Relaxed surfaces of Hf2NbPb (P42/mmc)

Miller indices refer to the conventional cell with roughly a = 5.6 Å, c = 5.4 Å. A slab's termination, or an adsorbate's site, needn't be the most stable one. Unless it was free, the lattice is the bulk crystal's, which may come from another functional.

A (001) slab (8 Hf, 4 Nb and 4 Pb atoms), relaxed in RPBE with the first 9 atoms held:
16
Lattice="5.6401 0 0 0 5.6401 0 0 0 24.6527" pbc="T T F"
Nb 0 0 6.585
Pb 2.82 0 7.375
Hf 1.383 2.82 7.703
Hf 4.257 2.82 7.703
Nb 0 0 9.008
Hf 2.82 1.414 10.387
Pb 0 2.82 10.387
Hf 2.82 4.226 10.387
Nb 0 0 11.766
Pb 2.82 0 13.078
Hf 1.411 2.82 13.167
Hf 4.229 2.82 13.167
Nb 0 0 14.546
Hf 2.82 1.424 15.714
Hf 2.82 4.216 15.714
Pb 0 2.82 16.111

A (001) slab (8 Hf, 4 Nb and 4 Pb atoms), relaxed in RPBE with the first 11 atoms held:
16
Lattice="5.6401 0 0 0 5.6401 0 0 0 24.6527" pbc="T T F"
Pb 0 2.82 6.059
Hf 2.82 1.428 6.409
Hf 2.82 4.212 6.409
Nb 0 0 7.599
Pb 2.82 0 9.008
Hf 1.414 2.82 9.008
Hf 4.226 2.82 9.008
Nb 0 0 10.387
Hf 2.82 1.414 11.766
Pb 0 2.82 11.766
Hf 2.82 4.226 11.766
Nb 0 0 13.2
Hf 1.381 2.82 14.458
Hf 4.259 2.82 14.458
Pb 2.82 0 14.776
Nb 0 0 15.605

A (001) slab with CO added as an adsorbate (1 C, 8 Hf, 4 Nb, 1 O and 4 Pb atoms), relaxed in RPBE with the first 11 atoms held:
18
Lattice="5.6401 0 0 0 5.6401 0 0 0 24.6527" pbc="T T F"
Pb 0 2.82 6.059
Hf 2.82 1.428 6.409
Hf 2.82 4.212 6.409
Nb 0 0 7.599
Pb 2.82 0 9.008
Hf 1.414 2.82 9.008
Hf 4.226 2.82 9.008
Nb 0 0 10.387
Hf 2.82 1.414 11.766
Pb 0 2.82 11.766
Hf 2.82 4.226 11.766
Nb 0 0.018 13.091
Hf 1.38 2.762 14.501
Hf 4.26 2.762 14.501
Pb 2.82 5.599 14.687
Nb 0 0.255 15.78
C 0 2.145 16.296
O 0.001 3.503 16.288
